Relaxed surfaces of Nb2CuNi5 (P4/mmm)

Miller indices refer to the conventional cell with roughly a = 3.7 Å, c = 7.3 Å. A slab's termination, or an adsorbate's site, needn't be the most stable one. Unless it was free, the lattice is the bulk crystal's, which may come from another functional.

A (112) slab (4 Cu, 8 Nb and 20 Ni atoms), relaxed in RPBE:
32
Lattice="5.2625 0 0 0 9.1154 0 0 0 21.2312" pbc="T T F"
Cu 0 7.655 7.203
Ni 1.267 0.778 7.441
Ni 3.995 0.778 7.441
Ni 0 3.061 7.442
Ni 1.281 5.357 7.413
Ni 3.982 5.357 7.413
Nb 2.631 7.633 7.464
Nb 2.631 3.026 7.552
Nb 0 6.108 9.402
Ni 2.631 1.517 9.538
Nb 0 1.559 9.489
Cu 2.631 6.031 9.546
Ni 1.324 8.335 9.531
Ni 3.938 8.335 9.531
Ni 1.328 3.798 9.608
Ni 3.935 3.798 9.608
Ni 1.303 6.838 11.623
Ni 3.959 6.838 11.623
Ni 0 0.003 11.693
Ni 1.307 2.3 11.701
Ni 3.956 2.3 11.701
Cu 0 4.605 11.685
Nb 2.631 9.076 11.742
Nb 2.631 4.527 11.829
Nb 0 7.61 13.679
Ni 1.364 0.742 13.79
Ni 3.899 0.742 13.79
Nb 0 3.003 13.768
Ni 1.35 5.279 13.819
Ni 3.912 5.279 13.819
Ni 2.631 7.574 13.789
Cu 2.631 2.98 14.028

A (112) slab with N added as an adsorbate (8 Cu, 1 N, 16 Nb and 40 Ni atoms), relaxed in RPBE with the first 32 atoms held:
65
Lattice="-10.5251 0 0 -5.2625 -9.1154 0 0 0 21.2312" pbc="T T F"
Cu -10.525 -1.46 5.953
Cu -5.263 -1.46 5.953
Ni -14.52 -8.337 6.191
Ni -11.792 -8.337 6.191
Ni -9.258 -8.337 6.191
Ni -6.53 -8.337 6.191
Ni -10.525 -6.054 6.192
Ni -5.263 -6.054 6.192
Ni -11.806 -3.759 6.163
Ni -9.244 -3.759 6.163
Ni -6.543 -3.759 6.163
Ni -3.982 -3.759 6.163
Nb -7.894 -1.483 6.214
Nb -2.631 -1.483 6.214
Nb -13.156 -6.09 6.302
Nb -7.894 -6.09 6.302
Nb -10.525 -7.556 8.239
Nb -5.263 -7.556 8.239
Nb -10.525 -3.007 8.152
Nb -5.263 -3.007 8.152
Ni -13.156 -7.599 8.288
Ni -7.894 -7.599 8.288
Cu -7.894 -3.085 8.296
Cu -2.631 -3.085 8.296
Ni -9.201 -0.78 8.281
Ni -6.587 -0.78 8.281
Ni -3.938 -0.78 8.281
Ni -1.324 -0.78 8.281
Ni -11.853 -5.318 8.358
Ni -9.197 -5.318 8.358
Ni -6.59 -5.318 8.358
Ni -3.935 -5.318 8.358
Ni -5.263 -9.092 10.446
Cu -10.525 -4.51 10.422
Ni -11.804 -2.257 10.406
Ni -9.246 -2.257 10.406
Ni -6.56 -2.307 10.35
Ni -3.965 -2.307 10.35
Ni -5.263 -0.033 10.393
Ni -14.449 -6.844 10.463
Ni -11.824 -6.815 10.45
Ni -9.226 -6.815 10.45
Ni -6.602 -6.844 10.463
Cu -5.263 -4.566 10.486
Nb -7.876 -0.061 10.475
Nb -2.649 -0.061 10.475
Nb -13.149 -4.565 10.586
Nb -7.901 -4.565 10.586
Nb -5.263 -1.559 12.416
Ni -11.757 -8.375 12.487
Ni -9.293 -8.375 12.487
Nb -10.525 -6.065 12.527
Ni -7.828 -1.611 12.503
Ni -2.697 -1.611 12.503
Nb -5.263 -6.493 12.59
Ni -6.595 -3.9 12.576
Ni -3.93 -3.9 12.576
Ni -11.851 -3.779 12.551
Ni -9.199 -3.779 12.551
Nb -10.525 -1.217 12.564
Ni -14.05 -8.407 12.667
Ni -7 -8.407 12.667
Cu -13.117 -6.066 12.778
Cu -7.933 -6.066 12.778
N -5.263 -8.324 13.407

A (112) slab with N added as an adsorbate (8 Cu, 1 N, 16 Nb and 40 Ni atoms), relaxed in RPBE with the first 32 atoms held:
65
Lattice="-10.5251 0 0 -5.2625 -9.1154 0 0 0 21.2312" pbc="T T F"
Cu -10.525 -1.46 5.953
Cu -5.263 -1.46 5.953
Ni -14.52 -8.337 6.191
Ni -11.792 -8.337 6.191
Ni -9.258 -8.337 6.191
Ni -6.53 -8.337 6.191
Ni -10.525 -6.054 6.192
Ni -5.263 -6.054 6.192
Ni -11.806 -3.759 6.163
Ni -9.244 -3.759 6.163
Ni -6.543 -3.759 6.163
Ni -3.982 -3.759 6.163
Nb -7.894 -1.483 6.214
Nb -2.631 -1.483 6.214
Nb -13.156 -6.09 6.302
Nb -7.894 -6.09 6.302
Nb -10.525 -7.556 8.239
Nb -5.263 -7.556 8.239
Nb -10.525 -3.007 8.152
Nb -5.263 -3.007 8.152
Ni -13.156 -7.599 8.288
Ni -7.894 -7.599 8.288
Cu -7.894 -3.085 8.296
Cu -2.631 -3.085 8.296
Ni -9.201 -0.78 8.281
Ni -6.587 -0.78 8.281
Ni -3.938 -0.78 8.281
Ni -1.324 -0.78 8.281
Ni -11.853 -5.318 8.358
Ni -9.197 -5.318 8.358
Ni -6.59 -5.318 8.358
Ni -3.935 -5.318 8.358
Ni -9.207 -2.307 10.338
Ni -5.273 -9.11 10.449
Ni -11.833 -6.818 10.443
Ni -9.23 -6.812 10.434
Ni -3.964 -6.82 10.449
Cu -10.522 -4.502 10.435
Cu -5.263 -4.522 10.427
Ni -11.812 -2.276 10.386
Ni -6.553 -2.283 10.368
Ni -3.938 -2.276 10.405
Ni -5.269 -0.004 10.43
Ni -6.585 -6.843 10.478
Nb -7.902 -0.047 10.486
Nb -2.647 -0.035 10.471
Nb -13.155 -4.592 10.568
Nb -7.891 -4.587 10.571
Nb -5.282 -1.503 12.438
Ni -14.392 -8.364 12.516
Ni -11.883 -8.366 12.533
Ni -9.248 -8.323 12.506
Nb -10.547 -6.098 12.517
Nb -5.271 -6.117 12.519
Ni -7.852 -1.562 12.535
Ni -6.678 -8.325 12.642
Ni -11.887 -3.872 12.565
Ni -9.161 -3.86 12.573
Ni -6.603 -3.845 12.557
Ni -3.929 -3.847 12.552
Nb -10.459 -1.5 12.551
Ni -2.706 -1.54 12.602
Cu -13.167 -6.125 12.782
Cu -7.911 -6.12 12.764
N -1.342 -0.801 13.62

A (112) slab with N added as an adsorbate (8 Cu, 1 N, 16 Nb and 40 Ni atoms), relaxed in RPBE with the first 32 atoms held:
65
Lattice="-10.5251 0 0 -5.2625 -9.1154 0 0 0 21.2312" pbc="T T F"
Cu -10.525 -1.46 5.953
Cu -5.263 -1.46 5.953
Ni -14.52 -8.337 6.191
Ni -11.792 -8.337 6.191
Ni -9.258 -8.337 6.191
Ni -6.53 -8.337 6.191
Ni -10.525 -6.054 6.192
Ni -5.263 -6.054 6.192
Ni -11.806 -3.759 6.163
Ni -9.244 -3.759 6.163
Ni -6.543 -3.759 6.163
Ni -3.982 -3.759 6.163
Nb -7.894 -1.483 6.214
Nb -2.631 -1.483 6.214
Nb -13.156 -6.09 6.302
Nb -7.894 -6.09 6.302
Nb -10.525 -7.556 8.239
Nb -5.263 -7.556 8.239
Nb -10.525 -3.007 8.152
Nb -5.263 -3.007 8.152
Ni -13.156 -7.599 8.288
Ni -7.894 -7.599 8.288
Cu -7.894 -3.085 8.296
Cu -2.631 -3.085 8.296
Ni -9.201 -0.78 8.281
Ni -6.587 -0.78 8.281
Ni -3.938 -0.78 8.281
Ni -1.324 -0.78 8.281
Ni -11.853 -5.318 8.358
Ni -9.197 -5.318 8.358
Ni -6.59 -5.318 8.358
Ni -3.935 -5.318 8.358
Ni -10.525 -9.105 10.423
Ni -6.57 -6.838 10.446
Ni -3.955 -6.838 10.446
Cu -10.525 -4.514 10.395
Cu -5.263 -4.549 10.393
Ni -11.846 -2.295 10.395
Ni -9.204 -2.295 10.395
Ni -6.561 -2.286 10.37
Ni -3.964 -2.286 10.37
Ni -11.798 -6.788 10.492
Ni -9.253 -6.788 10.492
Ni -10.525 -0.017 10.47
Nb -7.89 -0.017 10.495
Nb -2.635 -0.017 10.495
Nb -13.158 -4.61 10.566
Nb -7.892 -4.61 10.566
Nb -5.263 -1.482 12.433
Ni -14.456 -8.464 12.544
Ni -6.594 -8.464 12.544
Ni -11.853 -8.343 12.508
Ni -9.197 -8.343 12.508
Nb -5.263 -6.158 12.517
Ni -6.485 -3.859 12.518
Ni -4.04 -3.859 12.518
Nb -10.525 -1.866 12.518
Ni -7.82 -1.487 12.536
Ni -2.705 -1.487 12.536
Cu -13.174 -6.222 12.72
Cu -7.876 -6.222 12.72
Nb -10.525 -5.717 12.702
Ni -12.283 -3.796 12.731
Ni -8.767 -3.796 12.731
N -10.525 -3.769 13.397

A (112) slab (8 Cu, 16 Nb and 40 Ni atoms), relaxed in RPBE with the first 32 atoms held:
64
Lattice="-10.5251 0 0 -5.2625 -9.1154 0 0 0 21.2312" pbc="T T F"
Cu -10.525 -1.46 5.953
Cu -5.263 -1.46 5.953
Ni -14.52 -8.337 6.191
Ni -11.792 -8.337 6.191
Ni -9.258 -8.337 6.191
Ni -6.53 -8.337 6.191
Ni -10.525 -6.054 6.192
Ni -5.263 -6.054 6.192
Ni -11.806 -3.759 6.163
Ni -9.244 -3.759 6.163
Ni -6.543 -3.759 6.163
Ni -3.982 -3.759 6.163
Nb -7.894 -1.483 6.214
Nb -2.631 -1.483 6.214
Nb -13.156 -6.09 6.302
Nb -7.894 -6.09 6.302
Nb -10.525 -7.556 8.239
Nb -5.263 -7.556 8.239
Nb -10.525 -3.007 8.152
Nb -5.263 -3.007 8.152
Ni -13.156 -7.599 8.288
Ni -7.894 -7.599 8.288
Cu -7.894 -3.085 8.296
Cu -2.631 -3.085 8.296
Ni -9.201 -0.78 8.281
Ni -6.587 -0.78 8.281
Ni -3.938 -0.78 8.281
Ni -1.324 -0.78 8.281
Ni -11.853 -5.318 8.358
Ni -9.197 -5.318 8.358
Ni -6.59 -5.318 8.358
Ni -3.935 -5.318 8.358
Ni -10.525 -9.111 10.444
Ni -5.263 -9.111 10.444
Ni -11.834 -6.815 10.45
Ni -9.217 -6.815 10.45
Ni -6.57 -6.814 10.449
Ni -3.955 -6.814 10.449
Cu -10.525 -4.511 10.437
Cu -5.263 -4.51 10.439
Ni -11.828 -2.278 10.373
Ni -9.222 -2.278 10.373
Ni -6.566 -2.279 10.372
Ni -3.959 -2.279 10.372
Nb -7.894 -0.039 10.493
Nb -2.632 -0.039 10.493
Nb -13.157 -4.584 10.58
Nb -7.894 -4.584 10.58
Nb -10.525 -1.513 12.428
Nb -5.263 -1.514 12.425
Ni -14.419 -8.382 12.544
Ni -11.892 -8.381 12.546
Ni -9.158 -8.381 12.546
Ni -6.631 -8.382 12.544
Nb -10.525 -6.123 12.515
Nb -5.263 -6.125 12.513
Ni -7.894 -1.544 12.541
Ni -2.631 -1.544 12.541
Ni -11.875 -3.844 12.573
Ni -9.175 -3.844 12.573
Ni -6.614 -3.841 12.577
Ni -3.911 -3.841 12.577
Cu -13.156 -6.138 12.777
Cu -7.894 -6.138 12.777
